Relaxed point defects in Cd3BeTe4 (P-43m)

Each is one defect in a periodic cell, named by the atoms that it adds and removes. Nearby atoms may have rearranged, and its site needn't be the most stable one. Unless it was free, the lattice is the bulk crystal's, which may come from another functional.

One interstitial Zn atom (Be6Cd18Te24Zn, charge -1, atomic moments summing to 0.5 μB), relaxed in r2SCAN+rVV10:
49
Lattice="-6.293 -6.293 6.293 -6.293 6.293 6.293 -6.293 0 -12.5861" pbc="T T T"
Cd -9.355 0.004 -9.436
Te -7.618 1.619 -7.924
Be -6.264 0.184 -6.477
Cd -9.359 3.131 -6.311
Cd -9.488 -3.122 -6.233
Te -11.231 -5.079 -5.091
Te -7.701 -1.194 -5.083
Te -11.126 1.447 -4.882
Te -4.852 1.503 -4.911
Te -13.918 -1.469 -4.837
Cd -12.185 -3.047 -3.229
Cd -3.246 -0.048 -3.198
Cd -12.574 3.151 -3.175
Zn -9.436 -3.129 -3.143
Cd -6.685 -3.056 -3.077
Cd -15.628 -0.048 -3.102
Cd -9.439 -0.023 -3.147
Cd -6.293 3.146 -3.125
Te -4.96 -1.469 -1.468
Te -11.143 4.894 -1.486
Te -7.748 1.445 -1.417
Te -14.018 1.505 -1.394
Te -11.177 -1.194 -1.213
Cd -9.382 -3.122 -0.074
Be -6.286 0 -0.001
Cd -9.515 3.132 0.009
Be -12.616 0.184 0.179
Te -4.796 1.382 1.402
Te -14.025 -1.404 1.484
Te -7.733 -1.415 1.456
Te -7.758 4.718 1.537
Te -11.251 1.612 1.622
Cd -6.285 -3.157 3.142
Cd -9.515 0.002 3.137
Cd -15.728 0.101 3.145
Cd -6.285 2.973 3.142
Te -7.751 -4.937 4.771
Te -4.847 -1.411 4.831
Te -4.824 4.72 4.751
Te -11.099 -1.513 4.918
Te -7.778 1.384 4.881
Te -13.931 1.209 5.087
Be -6.341 6.094 6.103
Cd -9.325 -3.195 6.314
Be -6.295 0.001 6.29
Cd -9.545 3.102 6.254
Be -12.53 -0.2 6.481
Te -7.775 4.777 7.661
Te -11.115 1.357 7.806

One interstitial Zn atom (Be12Cd36Te48Zn, charge +2), relaxed in r2SCAN+rVV10:
97
Lattice="6.293 12.5861 6.293 6.293 6.293 -12.5861 -6.293 12.5861 -6.293" pbc="T T T"
Te 1.42 20.338 -17.428
Cd 3.154 18.896 -15.578
Te 4.817 13.979 -13.958
Te 1.415 17.42 -13.997
Te 4.867 26.631 -13.98
Be 6.304 12.575 -12.55
Be 0.009 18.884 -12.571
Be 6.293 18.87 -12.558
Be 6.293 25.154 -12.577
Cd 3.142 15.74 -12.54
Cd 3.151 22.017 -12.536
Te 4.853 11.132 -11.154
Te -1.487 17.487 -11.173
Te 7.72 20.322 -11.156
Te 1.424 13.997 -11.13
Te 7.726 14.034 -11.149
Te 4.855 17.453 -11.134
Te 1.425 20.307 -11.137
Te 4.857 23.753 -11.137
Te 7.686 26.604 -11.118
Cd 0.08 15.858 -9.556
Cd 0.019 9.475 -9.428
Cd 3.182 12.609 -9.423
Cd 6.297 15.745 -9.427
Cd 3.141 18.888 -9.423
Cd 9.409 18.905 -9.426
Cd 0.012 22.03 -9.421
Cd 6.286 22.028 -9.44
Cd 3.149 25.196 -9.437
Cd 9.427 25.171 -9.437
Cd 6.248 28.345 -9.441
Cd 6.205 9.581 -9.281
Te 4.866 7.704 -7.733
Te 1.472 11.158 -7.721
Te 7.789 11.197 -7.679
Te -1.424 14.024 -7.722
Te 4.892 14.019 -7.712
Te 1.437 17.424 -7.705
Te 7.713 17.464 -7.722
Te 4.865 20.311 -7.729
Te 11.137 20.329 -7.724
Te 7.72 23.743 -7.727
Te 1.438 23.757 -7.727
Te 4.866 26.611 -7.718
Cd 3.188 9.45 -6.283
Zn -3.155 12.578 -6.274
Be 0.099 12.575 -6.273
Be 6.309 12.596 -6.261
Cd 3.179 15.719 -6.286
Cd 9.405 15.751 -6.292
Cd -3.141 15.884 -6.289
Be -0.001 18.869 -6.3
Be 6.277 18.88 -6.281
Be 12.491 18.878 -6.294
Cd 3.155 22.039 -6.334
Cd 9.408 22.023 -6.293
Be 6.294 25.173 -6.303
Te 1.428 7.752 -4.88
Te 4.857 17.444 -4.85
Te 11.114 17.463 -4.853
Te 1.477 20.286 -4.905
Te 7.696 20.33 -4.859
Te 4.87 23.727 -4.874
Te -1.422 11.131 -4.828
Te 4.882 11.156 -4.844
Te 1.447 14.03 -4.845
Te 7.725 14.039 -4.839
Te -1.411 17.473 -4.813
Cd -0.109 21.889 -3.288
Cd 3.129 25.19 -3.29
Cd 9.398 18.908 -3.15
Cd 3.143 6.353 -3.135
Cd 3.176 12.602 -3.149
Cd 0.032 15.745 -3.127
Cd 6.287 15.74 -3.131
Cd 3.151 18.873 -3.143
Cd 0.099 9.305 -2.987
Te 1.412 4.889 -1.464
Te 4.891 20.305 -1.459
Te 1.419 23.726 -1.451
Te 4.869 7.737 -1.416
Te 1.444 11.179 -1.434
Te 4.861 14.025 -1.419
Te -1.398 14.054 -1.398
Te 1.446 17.464 -1.422
Te 7.72 17.463 -1.429
Cd 3.151 9.451 0.008
Be 6.295 12.582 -0.009
Cd 3.145 15.732 0.002
Cd 9.436 15.736 -0.031
Be 6.288 18.867 0.012
Cd 3.143 21.875 0
Te 7.688 14.065 1.412
Te 4.84 17.464 1.433
Te 4.849 11.184 1.451
Cd 6.254 15.752 3.147
Cd 3.155 6.349 3.155

One interstitial Zn atom (Be12Cd36Te48Zn), relaxed in r2SCAN+rVV10:
97
Lattice="6.293 12.5861 6.293 6.293 6.293 -12.5861 -6.293 12.5861 -6.293" pbc="T T T"
Te 1.327 20.219 -17.55
Cd 0.012 15.751 -15.73
Zn 3.141 22.027 -15.73
Te 4.857 14.032 -14.02
Te 1.451 17.477 -14.037
Cd 3.171 22.049 -12.654
Cd 3.152 9.444 -12.584
Be 0.009 12.599 -12.58
Be 6.289 12.593 -12.588
Cd 3.14 15.748 -12.597
Be 0.013 18.899 -12.597
Te 1.428 14.043 -11.152
Te -1.428 17.471 -11.161
Te 1.456 20.349 -11.189
Te 4.854 23.749 -11.161
Te 4.863 11.162 -11.144
Te 4.867 17.41 -11.123
Cd 3.171 18.917 -9.473
Cd 3.159 6.32 -9.44
Cd 0.003 9.454 -9.433
Cd 6.353 9.463 -9.447
Cd -3.147 12.614 -9.427
Cd 3.14 12.602 -9.437
Cd -0.014 15.749 -9.436
Cd 6.292 15.704 -9.409
Cd 6.3 22.039 -9.44
Cd 3.155 25.197 -9.44
Te 1.464 17.475 -7.78
Te 4.882 7.757 -7.737
Te 1.426 11.176 -7.724
Te -1.446 14.051 -7.703
Te 4.805 14.056 -7.694
Te 7.724 17.443 -7.724
Te 4.874 20.326 -7.727
Te 1.444 23.756 -7.735
Te 7.734 23.752 -7.723
Te 4.876 26.622 -7.722
Te 7.628 11.266 -7.624
Be 12.502 18.783 -6.375
Be 0.086 18.965 -6.385
Cd 3.156 3.162 -6.292
Be 0.004 6.306 -6.284
Cd -3.143 9.457 -6.286
Cd 3.149 9.456 -6.307
Be -0.011 12.604 -6.284
Cd 9.411 15.702 -6.298
Cd 3.107 15.776 -6.275
Be 6.294 18.882 -6.288
Cd 3.183 22.069 -6.306
Be 6.199 12.675 -6.204
Cd -3.164 15.753 -6.235
Te -1.339 17.555 -4.96
Te 1.434 7.75 -4.865
Te 11.109 17.411 -4.866
Te 4.85 17.462 -4.85
Te 1.48 20.347 -4.892
Te 7.725 20.326 -4.861
Te -1.452 11.184 -4.846
Te 4.806 11.181 -4.828
Te 1.401 14.053 -4.845
Te 7.696 14.055 -4.812
Te 4.869 23.771 -4.841
Cd 3.15 6.309 -3.154
Cd -0.01 9.455 -3.151
Cd 6.317 9.481 -3.188
Cd -0.002 21.997 -3.176
Cd 0.002 3.153 -3.144
Cd -3.147 6.307 -3.147
Cd 3.112 12.622 -3.121
Cd -3.144 12.67 -3.146
Cd -0.062 15.754 -3.134
Cd 6.282 15.777 -3.109
Cd -3.147 18.848 -3.145
Cd 3.145 18.903 -3.139
Te 4.895 7.762 -1.49
Te 1.428 23.707 -1.474
Te 1.44 4.871 -1.43
Te 1.466 11.115 -1.424
Te 4.857 14.033 -1.42
Te 1.426 17.454 -1.441
Te 7.745 17.479 -1.422
Te -1.434 20.306 -1.436
Te 4.865 20.327 -1.42
Te -1.323 13.92 -1.329
Cd 3.178 9.408 -0.004
Be 6.297 12.59 0.001
Cd 3.142 15.744 0.004
Be 0.007 18.887 0.005
Be 0.089 12.491 0.089
Te 1.439 7.722 1.437
Te 4.861 11.148 1.428
Te 7.727 14.034 1.429
Te 4.858 17.458 1.436
Te 1.437 20.329 1.433
Te 1.457 14.024 1.459
Cd 3.147 12.565 3.146
Te 4.837 14.019 4.836

One interstitial Zn atom (Be12Cd36Te48Zn, charge +1, atomic moments summing to 0.6 μB), relaxed in r2SCAN+rVV10:
97
Lattice="6.293 12.5861 6.293 6.293 6.293 -12.5861 -6.293 12.5861 -6.293" pbc="T T T"
Zn 3.14 22.028 -15.721
Te 1.427 17.442 -14.018
Be 0.001 12.584 -12.584
Cd 3.152 15.729 -12.587
Be 0.001 18.877 -12.585
Cd 3.154 22.036 -12.507
Te 4.835 11.172 -11.159
Te 1.427 14.031 -11.161
Te -1.436 17.456 -11.157
Te 4.852 17.448 -11.144
Te 1.423 20.313 -11.149
Te 4.864 23.759 -11.131
Cd -0.002 15.743 -9.451
Cd 3.13 6.311 -9.443
Cd -0.003 9.445 -9.444
Cd 6.204 9.451 -9.44
Cd 3.13 12.613 -9.435
Cd 9.438 12.698 -9.438
Cd 6.292 15.746 -9.429
Cd 3.156 18.904 -9.431
Cd 6.295 22.029 -9.422
Cd 3.141 25.2 -9.424
Cd 6.285 28.312 -9.443
Te 4.853 7.723 -7.715
Te 1.43 11.163 -7.731
Te 7.717 11.179 -7.719
Te -1.422 14.016 -7.733
Te 4.859 14.028 -7.725
Te 1.435 17.455 -7.742
Te 7.729 17.458 -7.733
Te 4.868 20.313 -7.715
Te 1.439 23.743 -7.728
Te 7.728 23.754 -7.732
Te 4.867 26.612 -7.717
Cd -3.148 15.743 -6.381
Cd 3.144 3.152 -6.298
Be 0.003 6.291 -6.291
Cd 3.135 9.452 -6.294
Be 0.001 12.584 -6.293
Cd 9.43 15.747 -6.294
Cd 3.154 15.755 -6.298
Be 12.538 18.827 -6.339
Be 0.049 18.925 -6.335
Be 6.295 18.873 -6.287
Cd 3.159 22.038 -6.297
Cd 9.424 22.027 -6.302
Be 6.248 12.637 -6.24
Te 1.426 7.737 -4.866
Te -1.43 11.149 -4.866
Te 4.846 11.163 -4.857
Te -4.878 14.017 -4.877
Te 1.444 14.021 -4.877
Te 7.723 14.036 -4.854
Te 4.859 17.449 -4.854
Te -1.432 17.467 -4.864
Te 11.142 17.45 -4.851
Te 1.439 20.327 -4.863
Te 7.718 20.32 -4.867
Te 4.859 23.752 -4.855
Cd 3.152 6.319 -3.163
Cd 3.164 18.908 -3.151
Cd 0.001 22.039 -3.156
Cd 3.142 25.189 -3.162
Cd -3.147 6.309 -3.147
Cd 0 9.435 -3.141
Cd 6.295 9.459 -3.143
Cd -3.144 12.524 -3.146
Cd 3.155 12.611 -3.137
Cd 0.086 15.742 -3.145
Cd 6.29 15.746 -3.133
Te 1.427 4.88 -1.459
Te -1.426 7.726 -1.427
Te 4.867 7.734 -1.439
Te 1.443 11.154 -1.443
Te -1.406 14.007 -1.412
Te 4.872 14.021 -1.426
Te 1.457 17.466 -1.43
Te 7.731 17.458 -1.433
Te -1.416 20.333 -1.417
Te 4.871 20.319 -1.427
Te 1.44 23.743 -1.443
Be 0 6.289 0
Cd 3.161 9.451 -0.005
Be 6.298 12.58 0.002
Cd 3.166 15.736 0.001
Be 0.004 18.875 0.004
Cd 3.143 22.019 -0.009
Be 0.057 12.533 0.056
Te 1.418 7.752 1.416
Te 4.854 11.164 1.436
Te 1.437 14.038 1.436
Te 7.719 14.027 1.424
Te 4.856 17.461 1.436
Te 1.428 20.315 1.427
Cd 3.147 12.597 3.147
Cd 6.286 15.734 3.13
Te 4.861 14.03 4.859

One interstitial Al atom (AlBe6Cd18Te24, charge +3), relaxed in r2SCAN+rVV10:
49
Lattice="-6.293 -6.293 6.293 -6.293 6.293 6.293 -6.293 0 -12.5861" pbc="T T T"
Te -7.672 1.366 -7.783
Cd -9.427 -2.947 -6.286
Be -12.559 -0.005 -6.31
Cd -9.423 2.907 -6.289
Be -6.294 -0.007 -6.248
Te -4.849 1.446 -4.878
Te -11.116 -4.881 -4.843
Te -7.686 -1.427 -4.798
Te -11.173 1.371 -4.785
Cd -12.457 3.336 -3.329
Cd -9.39 -0.007 -3.107
Cd -3.18 -0.014 -3.131
Cd -12.676 -2.965 -2.951
Cd -6.101 2.945 -2.931
Te -17.393 -1.447 -1.426
Te -11.073 -1.409 -1.358
Te -4.87 -1.445 -1.446
Te -14.032 1.413 -1.429
Te -7.745 1.399 -1.36
Te -11.191 4.766 -1.338
Al -15.716 -0.012 0.012
Be -12.475 0.013 0.049
Be -6.28 -0.048 0.012
Be -0.093 0.015 -0.017
Cd -9.382 -3.151 0.057
Cd -9.389 3.127 0.084
Te -1.492 -1.413 1.38
Te -4.806 1.4 1.375
Te -14.044 -1.45 1.45
Te -7.691 -1.449 1.462
Te -11.119 1.431 1.487
Te -7.712 4.894 1.474
Cd -6.436 2.949 2.954
Cd -6.292 -3.172 3.139
Cd -9.373 -0.01 3.149
Cd -3.169 -0.007 3.13
Cd -12.554 3.119 3.171
Cd -15.745 -0.042 3.398
Te -7.727 -4.861 4.826
Te -11.134 -1.394 4.842
Te -4.875 -1.423 4.82
Te -13.989 1.448 4.896
Te -7.7 1.449 4.895
Cd -9.455 -3.164 6.225
Cd -9.472 3.139 6.243
Be -12.571 -0.014 6.306
Te -7.66 -1.525 7.656
Te -11.15 1.448 7.711
Cd -9.401 -0.043 9.212

One interstitial Al atom (AlBe6Cd18Te24, charge -1), loosely relaxed in r2SCAN+rVV10:
49
Lattice="-6.293 -6.293 6.293 -6.293 6.293 6.293 -6.293 0 -12.5861" pbc="T T T"
Cd -9.298 0.018 -9.437
Te -7.529 1.678 -8.014
Be -6.264 0.208 -6.526
Cd -9.306 3.107 -6.373
Cd -9.528 -3.143 -6.233
Te -11.212 -5.181 -5.111
Te -7.742 -1.145 -5.124
Te -13.931 -1.447 -4.871
Te -11.129 1.479 -4.932
Te -4.85 1.492 -4.913
Cd -12.096 -2.967 -3.405
Cd -3.235 -0.035 -3.182
Cd -12.583 3.134 -3.18
Al -9.421 -2.823 -3.148
Cd -15.638 -0.035 -3.117
Cd -9.44 0.123 -3.149
Cd -6.283 3.13 -3.122
Cd -6.754 -2.974 -2.912
Te -11.163 4.86 -1.47
Te -4.939 -1.447 -1.427
Te -14.02 1.494 -1.389
Te -7.743 1.478 -1.372
Te -11.141 -1.156 -1.184
Cd -9.346 -3.139 -0.06
Be -6.295 -0.007 0.028
Cd -9.563 3.108 0.067
Be -12.616 0.201 0.222
Te -4.782 1.362 1.408
Te -14.006 -1.437 1.47
Te -7.756 -1.404 1.482
Te -7.782 4.666 1.583
Te -11.339 1.668 1.699
Cd -6.285 -3.153 3.144
Cd -15.729 0.032 3.147
Cd -9.573 0.018 3.138
Cd -6.282 2.926 3.143
Te -4.801 4.674 4.713
Te -7.712 -4.961 4.786
Te -4.82 -1.405 4.809
Te -11.103 -1.543 4.931
Te -7.793 1.364 4.873
Te -13.96 1.114 5.114
Be -6.307 6.005 6.092
Cd -9.316 -3.227 6.304
Be -6.286 -0.008 6.259
Cd -9.558 3.06 6.269
Be -12.577 -0.29 6.495
Te -7.778 4.743 7.647
Te -11.163 1.329 7.794

One interstitial Al atom (AlBe6Cd18Te24, charge -3, atomic moments summing to 0.9 μB), relaxed in r2SCAN+rVV10:
49
Lattice="-6.293 -6.293 6.293 -6.293 6.293 6.293 -6.293 0 -12.5861" pbc="T T T"
Cd -9.292 -0.034 -9.353
Te -7.553 1.691 -7.978
Te -11.166 -1.417 -7.711
Be -6.095 0.294 -6.543
Cd -9.321 3.073 -6.268
Cd -9.672 -2.989 -5.863
Te -7.523 -1.012 -5.155
Te -11.476 -5.229 -5.148
Te -13.968 -1.412 -4.815
Te -11.143 1.423 -4.847
Cd -12.098 -2.928 -3.334
Cd -3.273 0.001 -3.344
Al -9.425 -3.11 -3.157
Cd -9.436 -0.186 -3.152
Cd -6.284 3.098 -3.221
Cd -12.585 3.106 -3.08
Cd -6.76 -2.927 -2.998
Cd -15.604 0.001 -2.953
Te -11.048 4.927 -1.56
Te -4.91 -1.415 -1.487
Te -7.731 1.417 -1.452
Te -11.351 -1.037 -1.154
Te -14.188 1.678 -1.229
Cd -9.188 -2.981 -0.442
Be -6.253 0.026 0
Cd -9.552 3.076 -0.036
Be -12.777 0.272 0.239
Te -10.965 -4.607 1.222
Te -7.701 -1.418 1.419
Te -4.733 1.347 1.437
Te -7.755 4.621 1.531
Te -14.118 -1.372 1.557
Te -11.317 1.671 1.664
Cd -6.283 -3.182 3.147
Cd -9.577 -0.037 3.061
Cd -15.727 0.383 3.144
Cd -6.28 2.91 3.147
Te -7.761 -5.038 4.716
Te -7.838 1.35 4.85
Te -4.828 4.632 4.773
Te -11.017 -1.657 4.896
Te -13.695 1.069 5.149
Be -6.456 5.912 6.107
Cd -9.654 3.01 6.245
Cd -9.227 -3.275 6.323
Be -6.327 0.026 6.292
Be -12.438 -0.381 6.489
Te -7.874 4.627 7.686
Te -11.113 1.252 7.863

One interstitial Al atom (AlBe6Cd18Te24, charge -2, atomic moments summing to 0.5 μB), relaxed in r2SCAN+rVV10:
49
Lattice="-6.293 -6.293 6.293 -6.293 6.293 6.293 -6.293 0 -12.5861" pbc="T T T"
Cd -9.314 -0.038 -9.35
Te -7.55 1.663 -7.963
Te -11.16 -1.431 -7.697
Be -6.14 0.322 -6.451
Cd -9.335 3.085 -6.33
Cd -9.657 -3.017 -5.885
Te -7.603 -0.995 -5.069
Te -11.355 -5.272 -5.026
Te -11.18 1.492 -4.886
Te -13.958 -1.419 -4.809
Cd -12.124 -2.957 -3.315
Cd -3.211 0.015 -3.256
Al -9.413 -3.003 -3.16
Cd -9.44 0.078 -3.146
Cd -12.646 3.118 -3.09
Cd -6.717 -2.959 -3.025
Cd -15.664 0.014 -3.039
Te -4.918 -1.421 -1.491
Te -7.692 1.488 -1.415
Te -11.155 4.87 -1.449
Te -14.225 1.656 -1.271
Te -11.279 -1.017 -1.236
Cd -9.209 -3.005 -0.421
Be -6.25 0.014 0.006
Cd -9.536 3.089 0.021
Be -12.739 0.304 0.15
Te -10.93 -4.633 1.263
Te -7.708 -1.434 1.405
Te -4.743 1.345 1.444
Te -14.017 -1.427 1.451
Te -7.758 4.651 1.544
Te -11.314 1.643 1.645
Cd -12.517 -3.182 3.08
Cd -6.284 -3.178 3.148
Cd -15.729 0.03 3.149
Cd -9.553 -0.041 3.058
Cd -6.282 2.921 3.145
Te -7.69 -5.014 4.805
Te -7.83 1.35 4.844
Te -4.828 4.66 4.754
Te -11.005 -1.637 4.895
Te -13.813 1.035 5.027
Cd -9.64 3.016 6.228
Be -6.385 5.9 6.183
Cd -9.244 -3.269 6.343
Be -6.332 0.015 6.286
Be -12.509 -0.391 6.41
Te -7.886 4.646 7.685
Te -11.186 1.274 7.779

One interstitial Al atom (AlBe12Cd36Te48, charge +1), relaxed in r2SCAN+rVV10:
97
Lattice="6.293 12.5861 6.293 6.293 6.293 -12.5861 -6.293 12.5861 -6.293" pbc="T T T"
Te 1.382 20.276 -17.48
Cd 3.042 18.81 -15.642
Te 1.379 17.382 -13.968
Te 4.887 20.277 -13.976
Be 6.28 12.589 -12.577
Cd 3.165 15.711 -12.563
Be -0.016 18.878 -12.569
Cd 3.146 22.027 -12.578
Be 6.282 25.178 -12.564
Be 6.32 18.844 -12.548
Te 4.86 11.141 -11.162
Te 1.432 14.004 -11.158
Te -1.453 17.444 -11.157
Te 1.435 20.307 -11.163
Te 4.865 17.427 -11.14
Te 4.854 23.735 -11.148
Te 7.717 26.607 -11.141
Cd 3.169 12.597 -9.456
Cd 0.045 15.769 -9.484
Cd 0.014 22.029 -9.452
Cd 6.284 9.437 -9.442
Cd 6.303 15.718 -9.434
Cd 3.162 18.895 -9.449
Cd 6.294 22.02 -9.442
Cd 3.138 25.175 -9.443
Cd 9.435 25.172 -9.439
Cd 6.248 28.297 -9.447
Te 1.465 11.129 -7.76
Te -1.423 14.009 -7.788
Te 4.871 7.711 -7.737
Te 7.739 11.138 -7.747
Te 4.874 14.001 -7.728
Te 7.727 17.438 -7.734
Te 1.448 17.453 -7.742
Te 4.875 20.302 -7.729
Te 1.437 23.735 -7.733
Te 7.727 23.735 -7.735
Te 4.853 26.587 -7.718
Cd -3.239 15.815 -6.37
Cd 3.171 9.423 -6.303
Be 0.054 12.527 -6.345
Be 6.306 12.565 -6.301
Cd 9.426 15.713 -6.306
Cd 3.194 15.764 -6.342
Be 12.541 18.839 -6.318
Be 0.032 18.908 -6.32
Be 6.302 18.866 -6.298
Cd 3.161 22.024 -6.317
Cd 9.438 22.019 -6.308
Be 6.295 25.156 -6.299
Te 1.434 7.731 -4.881
Te -1.438 11.093 -4.863
Te 4.864 11.142 -4.873
Te 1.492 14.017 -4.865
Te 7.721 14.004 -4.871
Te 4.87 17.443 -4.857
Te 11.126 17.426 -4.867
Te -1.407 17.488 -4.893
Te 1.447 20.324 -4.876
Te 7.732 20.307 -4.876
Te 4.864 23.73 -4.865
Al -1.54 14.138 -4.738
Cd 3.162 6.331 -3.163
Cd 6.304 15.721 -3.155
Cd 3.172 18.913 -3.172
Cd 9.435 18.882 -3.155
Cd -0.01 22.01 -3.162
Cd 6.298 22.011 -3.171
Cd 3.108 25.13 -3.192
Cd 0.045 9.402 -3.112
Cd 3.195 12.547 -3.111
Cd 0.066 15.837 -3.042
Te 1.386 4.908 -1.498
Te 1.421 23.729 -1.45
Te -1.435 7.719 -1.434
Te 4.879 7.734 -1.447
Te 1.447 11.144 -1.429
Te 4.879 14.017 -1.428
Te 7.727 17.444 -1.446
Te 1.5 17.504 -1.383
Te -1.427 20.302 -1.434
Te 4.879 20.315 -1.435
Cd 3.105 21.983 -0.051
Cd 3.162 9.424 0.001
Be 6.298 12.566 -0.001
Cd 3.173 15.71 0.022
Cd 9.434 15.726 -0.016
Be 6.3 18.867 -0.007
Te 1.434 7.72 1.424
Te 4.859 11.147 1.429
Te 1.442 14.014 1.436
Te 7.718 14.021 1.421
Te 4.858 17.459 1.434
Cd 3.145 6.309 3.146
Cd 3.145 12.573 3.14
Cd 6.264 15.711 3.125
Te 4.85 14.007 4.847

One interstitial Al atom (AlBe12Cd36Te48, atomic moments summing to 0.4 μB), relaxed in r2SCAN+rVV10:
97
Lattice="6.293 12.5861 6.293 6.293 6.293 -12.5861 -6.293 12.5861 -6.293" pbc="T T T"
Cd 0.016 15.746 -15.729
Al 3.128 22.331 -15.719
Te 1.441 17.475 -14.03
Te 4.957 20.11 -13.866
Cd 3.226 22.052 -12.672
Cd 3.194 9.441 -12.576
Be 0.039 12.578 -12.577
Be 6.286 12.591 -12.588
Cd -3.127 15.74 -12.598
Cd 3.145 15.752 -12.608
Be 0.012 18.906 -12.594
Be 6.364 18.697 -12.47
Te 1.46 14.024 -11.151
Te 7.7 14.058 -11.156
Te -1.426 17.478 -11.169
Te 1.456 20.385 -11.207
Te 4.894 11.162 -11.128
Te 4.846 17.38 -11.073
Te 7.724 20.302 -11.14
Te 4.864 23.757 -11.149
Cd 6.487 9.487 -9.515
Cd -0.015 15.727 -9.469
Cd 3.157 18.961 -9.478
Cd 3.211 6.374 -9.442
Cd 0.011 9.445 -9.433
Cd -3.139 12.64 -9.435
Cd 3.173 12.6 -9.421
Cd 9.42 12.722 -9.422
Cd 6.277 15.702 -9.351
Cd 9.445 18.912 -9.431
Cd 6.308 22.045 -9.435
Cd 3.167 25.208 -9.432
Te 4.956 7.81 -7.775
Te 1.445 17.472 -7.803
Te 1.43 11.182 -7.721
Te -1.444 14.066 -7.701
Te 7.735 17.458 -7.719
Te 4.88 20.33 -7.723
Te 7.769 23.74 -7.726
Te 1.45 23.768 -7.732
Te 4.898 26.611 -7.715
Te 7.648 11.338 -7.579
Te 4.785 14.069 -7.641
Be 0.07 18.985 -6.454
Be 0.02 6.303 -6.287
Cd 3.178 9.45 -6.341
Cd -3.125 9.454 -6.298
Be -0.001 12.609 -6.285
Cd 9.399 15.713 -6.28
Be 6.302 18.881 -6.283
Cd 3.189 22.075 -6.299
Cd -3.214 15.737 -6.245
Cd 3.064 15.801 -6.233
Be 6.179 12.727 -6.126
Te -4.937 13.83 -4.999
Te -1.399 17.604 -4.978
Te 1.449 7.76 -4.881
Te -1.434 11.177 -4.859
Te 11.121 17.404 -4.861
Te 1.463 20.325 -4.925
Te 7.742 20.331 -4.864
Te 4.774 11.208 -4.817
Te 1.328 14.108 -4.807
Te 7.693 14.087 -4.766
Te 4.85 17.475 -4.843
Te 4.882 23.772 -4.837
Cd -0.005 3.163 -3.153
Cd -3.133 6.321 -3.151
Cd 3.138 6.314 -3.162
Cd 0.008 9.463 -3.162
Cd 6.324 9.525 -3.207
Cd -0.012 21.984 -3.224
Cd -3.133 12.641 -3.143
Cd 3.066 12.688 -3.12
Cd 6.284 15.829 -3.07
Cd 3.123 18.906 -3.144
Cd -0.203 15.765 -3.048
Te 4.891 7.786 -1.525
Te 1.403 17.45 -1.454
Te 1.453 23.661 -1.53
Te 1.433 4.879 -1.439
Te -1.419 7.748 -1.442
Te 1.479 11.106 -1.421
Te 4.856 14.048 -1.422
Te 7.787 17.513 -1.426
Te -1.415 20.34 -1.416
Te 4.869 20.314 -1.434
Be -0.039 24.986 -0.11
Cd 3.195 9.413 -0.001
Be 6.295 12.592 -0.001
Cd 3.12 15.743 -0.001
Be 0.02 18.88 0.011
Te 4.853 11.171 1.429
Te 7.727 14.044 1.421
Te 4.855 17.458 1.424
Te 1.446 20.332 1.428
Te 4.887 14.004 4.853

One interstitial Al atom (AlBe12Cd36Te48, charge +2, atomic moments summing to 0.5 μB), relaxed in r2SCAN+rVV10:
97
Lattice="6.293 12.5861 6.293 6.293 6.293 -12.5861 -6.293 12.5861 -6.293" pbc="T T T"
Te 1.427 20.35 -17.413
Cd 3.154 18.895 -15.539
Te 4.82 13.987 -13.967
Te 1.403 17.418 -13.981
Te 4.862 26.617 -13.988
Be 6.29 12.583 -12.551
Be 0 18.889 -12.562
Be 6.304 18.87 -12.556
Be 6.288 25.144 -12.586
Cd 3.154 15.745 -12.545
Cd 3.142 22.025 -12.542
Te 4.843 11.143 -11.155
Te 7.724 14.033 -11.152
Te -1.481 17.483 -11.171
Te 1.444 13.994 -11.148
Te 4.863 17.456 -11.136
Te 1.427 20.31 -11.139
Te 4.857 23.747 -11.142
Te 7.681 26.586 -11.122
Cd 0.107 15.858 -9.569
Cd 6.259 28.349 -9.452
Cd 0.025 9.474 -9.438
Cd 3.18 12.615 -9.419
Cd 9.435 12.632 -9.432
Cd 6.299 15.743 -9.428
Cd 3.155 18.901 -9.43
Cd 9.42 18.895 -9.433
Cd 0.012 22.033 -9.426
Cd 6.292 22.026 -9.448
Cd 3.157 25.197 -9.442
Cd 6.195 9.567 -9.3
Te -1.42 14.052 -7.751
Te 4.861 7.704 -7.726
Te 1.466 11.161 -7.722
Te 7.772 11.189 -7.688
Te 4.893 14.021 -7.712
Te 1.454 17.436 -7.717
Te 7.719 17.462 -7.728
Te 4.878 20.314 -7.73
Te 7.731 23.742 -7.745
Te 1.445 23.757 -7.735
Te 4.878 26.613 -7.73
Cd 3.187 9.453 -6.283
Al -3.145 12.57 -6.292
Be 0.105 12.583 -6.276
Be 6.311 12.596 -6.265
Cd 3.18 15.725 -6.293
Cd 9.411 15.746 -6.301
Cd -3.141 15.924 -6.289
Be 0.015 18.875 -6.311
Be 6.286 18.878 -6.285
Be 12.489 18.882 -6.3
Cd 3.161 22.04 -6.342
Cd 9.415 22.029 -6.3
Be 6.314 25.177 -6.323
Te 1.442 7.74 -4.889
Te 4.864 17.443 -4.857
Te 11.121 17.465 -4.863
Te 1.484 20.29 -4.911
Te 7.707 20.331 -4.868
Te 4.892 23.729 -4.897
Te -1.42 11.107 -4.813
Te 4.881 11.16 -4.847
Te 1.447 14.034 -4.849
Te 7.732 14.037 -4.847
Te -1.395 17.489 -4.814
Cd -0.116 21.88 -3.296
Cd 3.141 25.196 -3.337
Cd 3.173 12.599 -3.15
Cd 3.155 18.868 -3.153
Cd 9.407 18.913 -3.157
Cd 3.15 6.346 -3.136
Cd 0.03 15.747 -3.131
Cd 6.294 15.736 -3.141
Cd 0.12 9.297 -2.993
Te 1.401 4.901 -1.466
Te 4.911 20.288 -1.473
Te 1.423 23.702 -1.483
Te 4.873 7.737 -1.42
Te 1.45 11.18 -1.432
Te 4.864 14.025 -1.431
Te -1.389 14.06 -1.388
Te 1.452 17.461 -1.429
Te 7.732 17.456 -1.444
Cd 3.152 9.445 0.005
Be 6.294 12.58 -0.024
Cd 3.15 15.728 -0.006
Cd 9.451 15.74 -0.042
Be 6.307 18.856 0.003
Cd 3.148 21.829 -0.01
Te 4.852 11.184 1.436
Te 1.437 14.028 1.43
Te 7.687 14.071 1.389
Te 4.849 17.461 1.422
Cd 6.265 15.752 3.138
Cd 3.149 18.875 3.14
Te 4.853 14.037 4.854
